Relaxed structures from a DFT study of Mo(CO)6 adsorbed on hydroxylated wurtzite ZnO(10-10), with 3.0 terminal OH, 3.0 bridging OH and 3.0 H2O per nm²

They can include metastable forms and reference structures, such as a clean host or a free molecule. Learned potentials proposed many of the starting structures, and made any amorphous part.

A slab (C6H32MoO86Zn64), relaxed in r2SCAN+rVV10 with the first 88 atoms held:
189
Lattice="12.9027 0 0 0 10.3924 0 0 0 35" pbc="T T F"
H 1.854 4.167 5.003
H 8.318 4.17 5.008
H 1.847 9.373 5
H 8.319 9.37 5.009
H 6.069 4.037 5.57
H 12.515 4.037 5.569
H 6.075 9.238 5.571
H 12.517 9.236 5.568
O 1.286 4.003 5.761
O 5.088 4.026 5.765
O 7.744 4.007 5.762
O 11.533 4.026 5.764
O 1.282 9.206 5.76
O 5.092 9.226 5.764
O 7.747 9.205 5.763
O 11.533 9.224 5.76
H 4.942 3.122 6.176
H 11.389 3.121 6.174
H 4.946 8.321 6.171
H 11.388 8.32 6.169
H 1.544 2.453 6.562
H 7.999 2.456 6.565
H 1.546 7.647 6.561
H 8.002 7.651 6.565
O 4.84 1.925 7.349
O 11.291 1.925 7.347
Zn 1.596 5.087 7.326
Zn 8.048 5.091 7.327
O 4.841 7.121 7.347
O 11.292 7.121 7.347
Zn 1.595 10.286 7.326
Zn 8.048 10.287 7.33
Zn 4.858 0.016 7.388
Zn 11.307 0.016 7.384
O 1.598 1.899 7.387
O 8.049 1.902 7.389
Zn 4.857 5.213 7.388
Zn 11.308 5.212 7.388
O 1.599 7.095 7.386
O 8.051 7.097 7.39
Zn 3.285 2.573 8.286
Zn 6.37 2.577 8.334
Zn 9.738 2.574 8.288
Zn 12.822 2.575 8.333
O 3.223 4.545 8.29
O 9.675 4.546 8.292
Zn 3.287 7.769 8.285
Zn 6.372 7.772 8.333
Zn 9.739 7.77 8.288
Zn 12.823 7.772 8.332
O 3.223 9.742 8.289
O 9.676 9.742 8.292
O 0.008 4.541 8.365
O 6.46 4.542 8.366
O 0.007 9.737 8.365
O 6.46 9.737 8.367
O 3.217 1.942 10.145
O 9.669 1.943 10.146
O 3.217 7.139 10.144
O 9.669 7.139 10.147
O 0 1.941 10.18
O 6.451 1.942 10.181
Zn 0.002 5.164 10.217
Zn 3.221 5.161 10.169
Zn 6.453 5.164 10.218
Zn 9.673 5.161 10.171
O 0 7.138 10.18
O 6.451 7.138 10.181
Zn 0.001 10.359 10.217
Zn 3.221 10.357 10.169
Zn 6.452 10.36 10.218
Zn 9.673 10.357 10.171
Zn 1.617 2.58 11.08
Zn 4.825 2.575 11.082
Zn 8.068 2.58 11.08
Zn 11.278 2.576 11.082
O 1.624 4.546 11.136
O 4.824 4.545 11.131
O 8.075 4.546 11.136
O 11.277 4.545 11.132
Zn 1.617 7.777 11.079
Zn 4.826 7.771 11.081
Zn 8.068 7.777 11.08
Zn 11.279 7.772 11.082
O 1.623 9.742 11.136
O 4.824 9.74 11.131
O 8.075 9.743 11.136
O 11.276 9.74 11.132
O 1.597 1.963 12.953
O 4.841 1.96 12.956
O 8.049 1.963 12.952
O 11.296 1.96 12.958
Zn 1.607 5.189 12.99
Zn 4.839 5.183 12.983
Zn 8.056 5.191 12.987
Zn 11.294 5.183 12.984
O 1.598 7.159 12.952
O 4.842 7.156 12.956
O 8.05 7.16 12.953
O 11.297 7.156 12.956
Zn 1.607 10.386 12.989
Zn 4.839 10.38 12.983
Zn 8.059 10.386 12.989
Zn 11.296 10.381 12.984
Zn -0.001 2.58 13.92
Zn 3.216 2.583 13.879
Zn 6.447 2.581 13.914
Zn 9.668 2.583 13.874
O 0.001 4.558 13.931
O 3.221 4.556 13.902
O 6.452 4.558 13.926
O 9.671 4.555 13.896
Zn -0.001 7.776 13.918
Zn 3.217 7.78 13.876
Zn 6.448 7.776 13.915
Zn 9.671 7.781 13.872
O 0.003 9.754 13.931
O 3.22 9.752 13.903
O 6.452 9.753 13.923
O 9.675 9.753 13.899
O 3.21 1.959 15.725
O 9.661 1.959 15.723
Zn 3.3 5.192 15.749
Zn 9.743 5.196 15.737
O 3.212 7.156 15.723
O 9.669 7.16 15.721
Zn 9.754 10.385 15.745
O 6.445 1.964 15.791
O 12.897 1.966 15.8
Zn 6.379 5.187 15.785
Zn 12.832 5.185 15.792
O 6.449 7.159 15.792
O 12.899 7.158 15.795
Zn 3.299 10.387 15.75
Zn 6.382 10.384 15.781
Zn 12.838 10.385 15.791
Zn 4.814 2.633 16.702
Zn 11.264 2.631 16.697
O 1.622 4.514 16.683
O 4.832 4.541 16.734
O 8.069 4.512 16.685
O 11.268 4.542 16.727
Zn 4.817 7.828 16.7
Zn 11.271 7.833 16.701
O 1.62 9.708 16.694
O 4.834 9.736 16.731
O 8.07 9.71 16.676
O 11.285 9.742 16.739
Zn 1.623 2.51 16.769
Zn 8.069 2.505 16.758
Zn 1.623 7.701 16.762
Zn 8.076 7.709 16.752
H 1.665 5.052 17.516
H 8.117 5.052 17.514
H 1.673 10.263 17.518
H 8.122 10.267 17.501
H 4.742 0.539 17.908
H 11.178 0.54 17.914
H 4.734 5.739 17.916
H 11.17 5.727 17.871
O 1.944 1.412 18.321
O 4.596 1.442 18.321
O 8.372 1.391 18.309
O 11.013 1.442 18.325
O 1.935 6.626 18.329
O 4.588 6.644 18.323
O 11.045 6.623 18.314
O 8.405 6.653 18.327
H 10.025 1.435 18.497
H 3.612 1.451 18.512
H 3.606 6.656 18.518
H 10.06 6.657 18.505
H 7.778 1.548 19.048
H 1.389 1.601 19.081
H 1.365 6.794 19.084
H 7.816 6.805 19.071
O 12.895 3.857 19.253
O 8.057 4.033 19.79
C 12.065 3.911 20.039
C 9.04 4.032 20.375
C 10.781 6.054 21.523
O 10.817 7.194 21.505
O 10.532 0.803 21.566
C 10.605 1.941 21.57
Mo 10.705 3.996 21.573
C 12.286 3.944 22.881
C 9.45 4.07 23.195
O 0.254 3.913 23.619
O 8.765 4.109 24.107

A slab (C6H32MoO86Zn64), relaxed in r2SCAN+rVV10 with the first 88 atoms held:
189
Lattice="12.9027 0 0 0 10.3924 0 0 0 35" pbc="T T F"
H 1.854 4.167 5.003
H 8.318 4.17 5.008
H 1.847 9.373 5
H 8.319 9.37 5.009
H 6.069 4.037 5.57
H 12.515 4.037 5.569
H 6.075 9.238 5.571
H 12.517 9.236 5.568
O 1.286 4.003 5.761
O 5.088 4.026 5.765
O 7.744 4.007 5.762
O 11.533 4.026 5.764
O 1.282 9.206 5.76
O 5.092 9.226 5.764
O 7.747 9.205 5.763
O 11.533 9.224 5.76
H 4.942 3.122 6.176
H 11.389 3.121 6.174
H 4.946 8.321 6.171
H 11.388 8.32 6.169
H 1.544 2.453 6.562
H 7.999 2.456 6.565
H 1.546 7.647 6.561
H 8.002 7.651 6.565
O 4.84 1.925 7.349
O 11.291 1.925 7.347
Zn 1.596 5.087 7.326
Zn 8.048 5.091 7.327
O 4.841 7.121 7.347
O 11.292 7.121 7.347
Zn 1.595 10.286 7.326
Zn 8.048 10.287 7.33
Zn 4.858 0.016 7.388
Zn 11.307 0.016 7.384
O 1.598 1.899 7.387
O 8.049 1.902 7.389
Zn 4.857 5.213 7.388
Zn 11.308 5.212 7.388
O 1.599 7.095 7.386
O 8.051 7.097 7.39
Zn 3.285 2.573 8.286
Zn 6.37 2.577 8.334
Zn 9.738 2.574 8.288
Zn 12.822 2.575 8.333
O 3.223 4.545 8.29
O 9.675 4.546 8.292
Zn 3.287 7.769 8.285
Zn 6.372 7.772 8.333
Zn 9.739 7.77 8.288
Zn 12.823 7.772 8.332
O 3.223 9.742 8.289
O 9.676 9.742 8.292
O 0.008 4.541 8.365
O 6.46 4.542 8.366
O 0.007 9.737 8.365
O 6.46 9.737 8.367
O 3.217 1.942 10.145
O 9.669 1.943 10.146
O 3.217 7.139 10.144
O 9.669 7.139 10.147
O 0 1.941 10.18
O 6.451 1.942 10.181
Zn 0.002 5.164 10.217
Zn 3.221 5.161 10.169
Zn 6.453 5.164 10.218
Zn 9.673 5.161 10.171
O 0 7.138 10.18
O 6.451 7.138 10.181
Zn 0.001 10.359 10.217
Zn 3.221 10.357 10.169
Zn 6.452 10.36 10.218
Zn 9.673 10.357 10.171
Zn 1.617 2.58 11.08
Zn 4.825 2.575 11.082
Zn 8.068 2.58 11.08
Zn 11.278 2.576 11.082
O 1.624 4.546 11.136
O 4.824 4.545 11.131
O 8.075 4.546 11.136
O 11.277 4.545 11.132
Zn 1.617 7.777 11.079
Zn 4.826 7.771 11.081
Zn 8.068 7.777 11.08
Zn 11.279 7.772 11.082
O 1.623 9.742 11.136
O 4.824 9.74 11.131
O 8.075 9.743 11.136
O 11.276 9.74 11.132
O 1.599 1.962 12.952
O 4.845 1.959 12.955
O 8.053 1.964 12.953
O 11.298 1.959 12.956
Zn 1.609 5.191 12.989
Zn 4.842 5.184 12.983
Zn 8.063 5.191 12.989
Zn 11.297 5.185 12.984
O 1.598 7.159 12.952
O 4.844 7.156 12.955
O 8.052 7.159 12.952
O 11.298 7.157 12.958
Zn 1.608 10.386 12.99
Zn 4.843 10.379 12.983
Zn 8.06 10.388 12.988
Zn 11.295 10.379 12.985
Zn 0 2.58 13.918
Zn 3.219 2.584 13.873
Zn 6.451 2.58 13.914
Zn 9.673 2.585 13.873
O 0.004 4.558 13.932
O 3.223 4.556 13.9
O 6.455 4.557 13.922
O 9.678 4.557 13.902
Zn 0.001 7.777 13.92
Zn 3.219 7.78 13.876
Zn 6.451 7.777 13.914
Zn 9.671 7.779 13.875
O 0.002 9.754 13.932
O 3.224 9.752 13.899
O 6.456 9.755 13.927
O 9.673 9.752 13.901
Zn 9.748 0 15.743
O 3.217 1.961 15.721
O 9.672 1.963 15.723
Zn 3.303 5.19 15.746
Zn 9.759 5.189 15.747
O 3.215 7.154 15.722
O 9.667 7.156 15.724
Zn 3.308 10.389 15.745
O 6.453 1.963 15.791
O 12.901 1.963 15.796
Zn 6.387 5.189 15.78
Zn 12.84 5.189 15.792
O 6.451 7.162 15.79
O 12.9 7.163 15.8
Zn 6.385 10.384 15.786
Zn 12.835 10.382 15.793
Zn 4.821 2.632 16.698
Zn 11.274 2.638 16.704
O 1.624 4.512 16.689
O 4.838 4.54 16.728
O 8.074 4.516 16.677
O 11.289 4.548 16.744
Zn 4.818 7.828 16.698
Zn 11.268 7.829 16.698
O 1.629 9.71 16.675
O 4.837 9.736 16.733
O 8.073 9.708 16.692
O 11.274 9.74 16.734
Zn 1.628 2.506 16.759
Zn 8.078 2.514 16.753
Zn 1.628 7.706 16.765
Zn 8.075 7.701 16.759
H 1.68 5.07 17.512
H 8.123 5.074 17.502
H 1.672 10.242 17.51
H 8.122 10.245 17.523
H 4.736 0.544 17.915
H 11.171 0.533 17.879
H 4.747 5.732 17.9
H 11.183 5.744 17.923
O 1.942 1.434 18.327
O 4.59 1.449 18.322
O 11.044 1.43 18.32
O 8.405 1.462 18.329
O 1.948 6.6 18.313
O 4.601 6.634 18.317
O 8.373 6.585 18.308
O 11.018 6.647 18.333
H 3.607 1.462 18.514
H 10.058 1.464 18.508
H 3.619 6.641 18.509
H 10.029 6.639 18.503
H 1.373 1.606 19.082
H 7.823 1.617 19.078
H 1.389 6.785 19.072
H 7.795 6.755 19.056
O 0.149 9.076 19.23
O 8.348 9.218 19.845
C 12.274 9.151 20.066
C 9.313 9.239 20.457
O 11.037 2.061 21.525
C 11.019 0.922 21.561
Mo 10.982 9.256 21.649
O 10.91 6.061 21.719
C 10.937 7.2 21.696
C 12.603 9.272 22.91
C 9.767 9.335 23.305
O 0.595 9.282 23.619
O 9.108 9.374 24.236

A slab (C6H32MoO86Zn64), relaxed in r2SCAN+rVV10 with the first 88 atoms held:
189
Lattice="12.9027 0 0 0 10.3924 0 0 0 35" pbc="T T F"
H 1.854 4.167 5.003
H 8.318 4.17 5.008
H 1.847 9.373 5
H 8.319 9.37 5.009
H 6.069 4.037 5.57
H 12.515 4.037 5.569
H 6.075 9.238 5.571
H 12.517 9.236 5.568
O 1.286 4.003 5.761
O 5.088 4.026 5.765
O 7.744 4.007 5.762
O 11.533 4.026 5.764
O 1.282 9.206 5.76
O 5.092 9.226 5.764
O 7.747 9.205 5.763
O 11.533 9.224 5.76
H 4.942 3.122 6.176
H 11.389 3.121 6.174
H 4.946 8.321 6.171
H 11.388 8.32 6.169
H 1.544 2.453 6.562
H 7.999 2.456 6.565
H 1.546 7.647 6.561
H 8.002 7.651 6.565
O 4.84 1.925 7.349
O 11.291 1.925 7.347
Zn 1.596 5.087 7.326
Zn 8.048 5.091 7.327
O 4.841 7.121 7.347
O 11.292 7.121 7.347
Zn 1.595 10.286 7.326
Zn 8.048 10.287 7.33
Zn 4.858 0.016 7.388
Zn 11.307 0.016 7.384
O 1.598 1.899 7.387
O 8.049 1.902 7.389
Zn 4.857 5.213 7.388
Zn 11.308 5.212 7.388
O 1.599 7.095 7.386
O 8.051 7.097 7.39
Zn 3.285 2.573 8.286
Zn 6.37 2.577 8.334
Zn 9.738 2.574 8.288
Zn 12.822 2.575 8.333
O 3.223 4.545 8.29
O 9.675 4.546 8.292
Zn 3.287 7.769 8.285
Zn 6.372 7.772 8.333
Zn 9.739 7.77 8.288
Zn 12.823 7.772 8.332
O 3.223 9.742 8.289
O 9.676 9.742 8.292
O 0.008 4.541 8.365
O 6.46 4.542 8.366
O 0.007 9.737 8.365
O 6.46 9.737 8.367
O 3.217 1.942 10.145
O 9.669 1.943 10.146
O 3.217 7.139 10.144
O 9.669 7.139 10.147
O 0 1.941 10.18
O 6.451 1.942 10.181
Zn 0.002 5.164 10.217
Zn 3.221 5.161 10.169
Zn 6.453 5.164 10.218
Zn 9.673 5.161 10.171
O 0 7.138 10.18
O 6.451 7.138 10.181
Zn 0.001 10.359 10.217
Zn 3.221 10.357 10.169
Zn 6.452 10.36 10.218
Zn 9.673 10.357 10.171
Zn 1.617 2.58 11.08
Zn 4.825 2.575 11.082
Zn 8.068 2.58 11.08
Zn 11.278 2.576 11.082
O 1.624 4.546 11.136
O 4.824 4.545 11.131
O 8.075 4.546 11.136
O 11.277 4.545 11.132
Zn 1.617 7.777 11.079
Zn 4.826 7.771 11.081
Zn 8.068 7.777 11.08
Zn 11.279 7.772 11.082
O 1.623 9.742 11.136
O 4.824 9.74 11.131
O 8.075 9.743 11.136
O 11.276 9.74 11.132
O 1.6 1.963 12.952
O 4.844 1.961 12.959
O 8.045 1.964 12.954
O 11.291 1.96 12.955
Zn 1.609 5.191 12.989
Zn 4.842 5.184 12.984
Zn 8.057 5.191 12.989
Zn 11.289 5.184 12.984
O 1.601 7.159 12.951
O 4.845 7.156 12.957
O 8.045 7.16 12.953
O 11.291 7.155 12.954
Zn 1.61 10.386 12.988
Zn 4.843 10.381 12.983
Zn 8.056 10.387 12.99
Zn 11.289 10.381 12.983
Zn 3.218 2.583 13.878
Zn 6.448 2.581 13.924
Zn 9.666 2.584 13.875
Zn 12.899 2.581 13.91
O 0.001 4.557 13.921
O 3.223 4.556 13.904
O 6.453 4.56 13.933
O 9.67 4.557 13.903
Zn 3.219 7.78 13.875
Zn 6.448 7.779 13.921
Zn 9.667 7.78 13.874
Zn 12.899 7.777 13.907
O 0.001 9.754 13.918
O 3.224 9.753 13.902
O 6.452 9.757 13.934
O 9.67 9.753 13.902
O 3.212 1.963 15.729
O 9.659 1.961 15.721
Zn 3.299 5.191 15.749
Zn 9.749 5.191 15.75
O 3.215 7.155 15.723
O 9.661 7.155 15.72
Zn 3.302 10.388 15.748
Zn 9.75 10.389 15.748
O 6.443 1.97 15.805
O 12.896 1.964 15.784
Zn 6.386 5.194 15.791
Zn 12.828 5.188 15.778
O 6.445 7.167 15.801
O 12.894 7.158 15.781
Zn 6.383 10.387 15.795
Zn 12.833 10.384 15.775
Zn 4.81 2.639 16.707
Zn 11.267 2.631 16.695
O 1.611 4.512 16.68
O 4.835 4.55 16.74
O 8.069 4.517 16.7
O 11.283 4.54 16.73
Zn 1.615 7.709 16.743
Zn 4.813 7.838 16.704
Zn 11.267 7.829 16.694
O 1.617 9.708 16.669
O 4.831 9.747 16.746
O 8.07 9.713 16.692
O 11.285 9.737 16.726
Zn 1.616 2.505 16.757
Zn 8.075 2.509 16.769
Zn 8.076 7.708 16.764
H 1.658 5.046 17.512
H 8.126 5.075 17.521
H 1.659 10.268 17.495
H 8.131 10.27 17.515
H 11.201 0.542 17.905
H 4.721 0.555 17.935
H 4.697 5.743 17.891
H 11.193 5.742 17.909
O 1.892 1.374 18.301
O 8.411 1.412 18.314
O 11.054 1.445 18.317
O 4.549 1.457 18.34
O 4.547 6.641 18.321
O 8.402 6.622 18.321
O 11.046 6.645 18.318
O 1.91 6.655 18.327
H 3.559 1.449 18.501
H 10.067 1.451 18.502
H 3.557 6.664 18.491
H 10.06 6.656 18.503
H 1.307 1.532 19.047
H 7.88 1.573 19.098
H 1.328 6.835 19.07
H 7.866 6.814 19.094
O 3.076 3.98 19.279
C 3.7 4.122 20.224
O 6.551 6.715 20.822
O 6.887 2.211 20.907
C 5.893 5.862 21.199
C 6.122 2.97 21.287
Mo 4.755 4.335 21.967
C 3.365 5.718 22.592
C 3.638 2.808 22.771
O 2.59 6.489 22.916
O 3.019 1.957 23.212
C 5.771 4.51 23.746
O 6.331 4.603 24.736

A slab (C6H32MoO86Zn64), relaxed in r2SCAN+rVV10 with the first 88 atoms held:
189
Lattice="12.9027 0 0 0 10.3924 0 0 0 35" pbc="T T F"
H 1.854 4.167 5.003
H 8.318 4.17 5.008
H 1.847 9.373 5
H 8.319 9.37 5.009
H 6.069 4.037 5.57
H 12.515 4.037 5.569
H 6.075 9.238 5.571
H 12.517 9.236 5.568
O 1.286 4.003 5.761
O 5.088 4.026 5.765
O 7.744 4.007 5.762
O 11.533 4.026 5.764
O 1.282 9.206 5.76
O 5.092 9.226 5.764
O 7.747 9.205 5.763
O 11.533 9.224 5.76
H 4.942 3.122 6.176
H 11.389 3.121 6.174
H 4.946 8.321 6.171
H 11.388 8.32 6.169
H 1.544 2.453 6.562
H 7.999 2.456 6.565
H 1.546 7.647 6.561
H 8.002 7.651 6.565
O 4.84 1.925 7.349
O 11.291 1.925 7.347
Zn 1.596 5.087 7.326
Zn 8.048 5.091 7.327
O 4.841 7.121 7.347
O 11.292 7.121 7.347
Zn 1.595 10.286 7.326
Zn 8.048 10.287 7.33
Zn 4.858 0.016 7.388
Zn 11.307 0.016 7.384
O 1.598 1.899 7.387
O 8.049 1.902 7.389
Zn 4.857 5.213 7.388
Zn 11.308 5.212 7.388
O 1.599 7.095 7.386
O 8.051 7.097 7.39
Zn 3.285 2.573 8.286
Zn 6.37 2.577 8.334
Zn 9.738 2.574 8.288
Zn 12.822 2.575 8.333
O 3.223 4.545 8.29
O 9.675 4.546 8.292
Zn 3.287 7.769 8.285
Zn 6.372 7.772 8.333
Zn 9.739 7.77 8.288
Zn 12.823 7.772 8.332
O 3.223 9.742 8.289
O 9.676 9.742 8.292
O 0.008 4.541 8.365
O 6.46 4.542 8.366
O 0.007 9.737 8.365
O 6.46 9.737 8.367
O 3.217 1.942 10.145
O 9.669 1.943 10.146
O 3.217 7.139 10.144
O 9.669 7.139 10.147
O 0 1.941 10.18
O 6.451 1.942 10.181
Zn 0.002 5.164 10.217
Zn 3.221 5.161 10.169
Zn 6.453 5.164 10.218
Zn 9.673 5.161 10.171
O 0 7.138 10.18
O 6.451 7.138 10.181
Zn 0.001 10.359 10.217
Zn 3.221 10.357 10.169
Zn 6.452 10.36 10.218
Zn 9.673 10.357 10.171
Zn 1.617 2.58 11.08
Zn 4.825 2.575 11.082
Zn 8.068 2.58 11.08
Zn 11.278 2.576 11.082
O 1.624 4.546 11.136
O 4.824 4.545 11.131
O 8.075 4.546 11.136
O 11.277 4.545 11.132
Zn 1.617 7.777 11.079
Zn 4.826 7.771 11.081
Zn 8.068 7.777 11.08
Zn 11.279 7.772 11.082
O 1.623 9.742 11.136
O 4.824 9.74 11.131
O 8.075 9.743 11.136
O 11.276 9.74 11.132
O 1.596 1.963 12.953
O 4.84 1.96 12.956
O 8.049 1.964 12.953
O 11.296 1.959 12.957
Zn 1.608 5.19 12.99
Zn 4.839 5.183 12.983
Zn 8.059 5.191 12.986
Zn 11.296 5.184 12.984
O 1.597 7.159 12.953
O 4.842 7.155 12.954
O 8.051 7.159 12.95
O 11.299 7.157 12.959
Zn 1.605 10.386 12.99
Zn 4.838 10.38 12.983
Zn 8.058 10.388 12.988
Zn 11.295 10.379 12.985
Zn 3.215 2.583 13.878
Zn 6.448 2.58 13.914
Zn 9.67 2.582 13.875
Zn 12.9 2.58 13.921
O 0.003 4.559 13.932
O 3.221 4.556 13.903
O 6.453 4.557 13.922
O 9.673 4.554 13.895
Zn 0.001 7.776 13.924
Zn 3.218 7.78 13.873
Zn 6.449 7.778 13.908
Zn 9.67 7.782 13.872
O 0.002 9.753 13.934
O 3.22 9.753 13.903
O 6.452 9.755 13.925
O 9.672 9.754 13.9
Zn 9.749 -0.001 15.745
O 3.207 1.959 15.725
O 9.663 1.964 15.726
Zn 3.306 5.193 15.748
Zn 9.744 5.191 15.735
O 3.219 7.157 15.72
O 9.661 7.155 15.718
O 6.444 1.965 15.791
O 12.895 1.965 15.799
Zn 6.384 5.187 15.779
Zn 12.837 5.186 15.792
O 0.002 7.16 15.807
O 6.451 7.159 15.782
Zn 3.297 10.387 15.75
Zn 6.38 10.386 15.783
Zn 12.832 10.384 15.795
Zn 4.812 2.631 16.7
Zn 11.267 2.633 16.712
O 1.624 4.511 16.686
O 4.837 4.539 16.73
O 8.069 4.513 16.687
O 11.275 4.544 16.726
Zn 8.07 7.709 16.749
Zn 4.825 7.832 16.694
Zn 11.264 7.83 16.698
O 1.619 9.71 16.695
O 4.832 9.74 16.732
O 8.067 9.713 16.688
O 11.275 9.736 16.728
Zn 1.619 2.505 16.767
Zn 8.07 2.507 16.757
Zn 1.633 7.707 16.763
H 1.686 5.053 17.515
H 8.116 5.067 17.51
H 1.664 10.26 17.522
H 8.117 10.268 17.512
H 4.726 0.543 17.912
H 11.181 0.539 17.922
H 4.78 5.74 17.903
H 11.143 5.714 17.861
O 1.924 1.423 18.331
O 4.58 1.446 18.323
O 8.374 1.425 18.324
O 11.029 1.442 18.329
O 2.005 6.622 18.315
O 4.642 6.644 18.316
O 8.377 6.622 18.313
O 10.99 6.614 18.296
H 3.598 1.458 18.52
H 10.046 1.452 18.517
H 9.995 6.631 18.463
H 3.658 6.655 18.506
H 1.334 1.588 19.071
H 7.795 1.585 19.074
H 1.486 6.795 19.105
H 7.839 6.793 19.091
O 0.013 4.255 19.545
O 12.775 9.002 19.485
C 12.779 8.144 20.241
C 12.87 5.135 20.273
O 9.596 6.583 21.376
C 10.731 6.605 21.493
Mo 12.779 6.655 21.66
C 1.931 6.708 21.76
O 3.07 6.737 21.81
C 12.733 5.23 23.138
C 12.664 8.107 23.106
O 12.6 8.907 23.918
O 12.704 4.447 23.967

A slab (C6H32MoO86Zn64), relaxed in r2SCAN+rVV10 with the first 88 atoms held:
189
Lattice="12.9027 0 0 0 10.3924 0 0 0 35" pbc="T T F"
H 1.854 4.167 5.003
H 8.318 4.17 5.008
H 1.847 9.373 5
H 8.319 9.37 5.009
H 6.069 4.037 5.57
H 12.515 4.037 5.569
H 6.075 9.238 5.571
H 12.517 9.236 5.568
O 1.286 4.003 5.761
O 5.088 4.026 5.765
O 7.744 4.007 5.762
O 11.533 4.026 5.764
O 1.282 9.206 5.76
O 5.092 9.226 5.764
O 7.747 9.205 5.763
O 11.533 9.224 5.76
H 4.942 3.122 6.176
H 11.389 3.121 6.174
H 4.946 8.321 6.171
H 11.388 8.32 6.169
H 1.544 2.453 6.562
H 7.999 2.456 6.565
H 1.546 7.647 6.561
H 8.002 7.651 6.565
O 4.84 1.925 7.349
O 11.291 1.925 7.347
Zn 1.596 5.087 7.326
Zn 8.048 5.091 7.327
O 4.841 7.121 7.347
O 11.292 7.121 7.347
Zn 1.595 10.286 7.326
Zn 8.048 10.287 7.33
Zn 4.858 0.016 7.388
Zn 11.307 0.016 7.384
O 1.598 1.899 7.387
O 8.049 1.902 7.389
Zn 4.857 5.213 7.388
Zn 11.308 5.212 7.388
O 1.599 7.095 7.386
O 8.051 7.097 7.39
Zn 3.285 2.573 8.286
Zn 6.37 2.577 8.334
Zn 9.738 2.574 8.288
Zn 12.822 2.575 8.333
O 3.223 4.545 8.29
O 9.675 4.546 8.292
Zn 3.287 7.769 8.285
Zn 6.372 7.772 8.333
Zn 9.739 7.77 8.288
Zn 12.823 7.772 8.332
O 3.223 9.742 8.289
O 9.676 9.742 8.292
O 0.008 4.541 8.365
O 6.46 4.542 8.366
O 0.007 9.737 8.365
O 6.46 9.737 8.367
O 3.217 1.942 10.145
O 9.669 1.943 10.146
O 3.217 7.139 10.144
O 9.669 7.139 10.147
O 0 1.941 10.18
O 6.451 1.942 10.181
Zn 0.002 5.164 10.217
Zn 3.221 5.161 10.169
Zn 6.453 5.164 10.218
Zn 9.673 5.161 10.171
O 0 7.138 10.18
O 6.451 7.138 10.181
Zn 0.001 10.359 10.217
Zn 3.221 10.357 10.169
Zn 6.452 10.36 10.218
Zn 9.673 10.357 10.171
Zn 1.617 2.58 11.08
Zn 4.825 2.575 11.082
Zn 8.068 2.58 11.08
Zn 11.278 2.576 11.082
O 1.624 4.546 11.136
O 4.824 4.545 11.131
O 8.075 4.546 11.136
O 11.277 4.545 11.132
Zn 1.617 7.777 11.079
Zn 4.826 7.771 11.081
Zn 8.068 7.777 11.08
Zn 11.279 7.772 11.082
O 1.623 9.742 11.136
O 4.824 9.74 11.131
O 8.075 9.743 11.136
O 11.276 9.74 11.132
O 8.059 7.156 12.945
O 1.595 1.967 12.957
O 4.836 1.964 12.956
O 8.051 1.964 12.953
O 11.294 1.959 12.956
Zn 1.605 5.193 12.991
Zn 4.832 5.18 12.985
Zn 8.063 5.188 12.986
Zn 11.296 5.181 12.987
O 1.596 7.162 12.958
O 4.838 7.152 12.951
O 11.3 7.153 12.961
Zn 1.604 10.387 12.991
Zn 4.838 10.385 12.979
Zn 8.063 10.39 12.986
Zn 11.292 10.379 12.984
Zn 3.215 2.595 13.878
Zn 6.447 2.574 13.917
Zn 9.67 2.578 13.885
Zn 12.894 2.584 13.921
O 6.452 4.549 13.905
O 0.006 4.564 13.947
O 3.213 4.569 13.924
O 9.675 4.551 13.898
Zn 3.221 7.778 13.876
Zn 6.453 7.786 13.884
Zn 9.673 7.778 13.879
Zn 12.898 7.77 13.931
O -0.001 9.747 13.926
O 3.221 9.75 13.896
O 6.453 9.761 13.918
O 9.672 9.75 13.899
Zn 3.321 0.021 15.731
O 3.223 1.983 15.728
O 9.662 1.959 15.732
Zn 9.74 5.176 15.745
O 6.456 7.149 15.742
O 9.66 7.143 15.723
O 3.218 7.155 15.735
Zn 9.744 10.387 15.747
Zn 6.387 0.003 15.778
Zn 12.805 -0.001 15.782
O 6.439 1.972 15.796
O 12.873 1.973 15.796
Zn 3.299 5.194 15.776
Zn 6.396 5.179 15.756
Zn 12.819 5.181 15.808
O 0.013 7.151 15.825
O 1.623 9.782 16.641
Zn 4.819 2.644 16.738
O 1.614 4.489 16.728
O 8.063 4.499 16.683
O 11.269 4.546 16.747
O 4.849 4.554 16.727
Zn 8.058 7.709 16.731
Zn 1.635 7.806 16.698
Zn 4.849 7.828 16.667
Zn 11.257 7.795 16.727
O 4.837 9.73 16.711
O 8.064 9.708 16.683
O 11.27 9.703 16.714
Zn 1.612 2.45 16.756
Zn 8.069 2.495 16.776
Zn 11.253 2.634 16.751
H 8.083 5.064 17.502
H 1.667 10.313 17.49
H 8.113 10.265 17.511
H 1.646 4.837 17.633
H 4.73 0.516 17.898
H 11.167 0.481 17.878
H 4.886 5.708 17.866
H 11.031 5.717 17.973
O 1.912 1.385 18.323
O 4.604 1.418 18.316
O 8.366 1.388 18.319
O 11.039 1.381 18.306
O 4.867 6.624 18.3
O 8.261 6.603 18.298
O 10.824 6.62 18.356
H 3.636 1.445 18.549
H 10.068 1.405 18.531
H 9.817 6.618 18.497
O 2.185 7.026 18.457
H 3.963 6.697 18.669
O 0.223 7.739 18.94
H 7.652 6.758 19.025
H 1.329 1.528 19.075
H 7.801 1.545 19.081
C 1.228 6.906 19.287
H 12.296 7.457 19.363
O 3.472 3.872 19.522
O 11.693 3.849 19.766
C 2.632 4.442 20.067
C 12.578 4.447 20.19
Mo 1.2 5.527 21.004
C 2.69 6.681 21.821
C 12.701 6.702 21.933
O 3.526 7.332 22.252
O 11.913 7.356 22.444
C 1.234 4.259 22.592
O 1.255 3.538 23.483
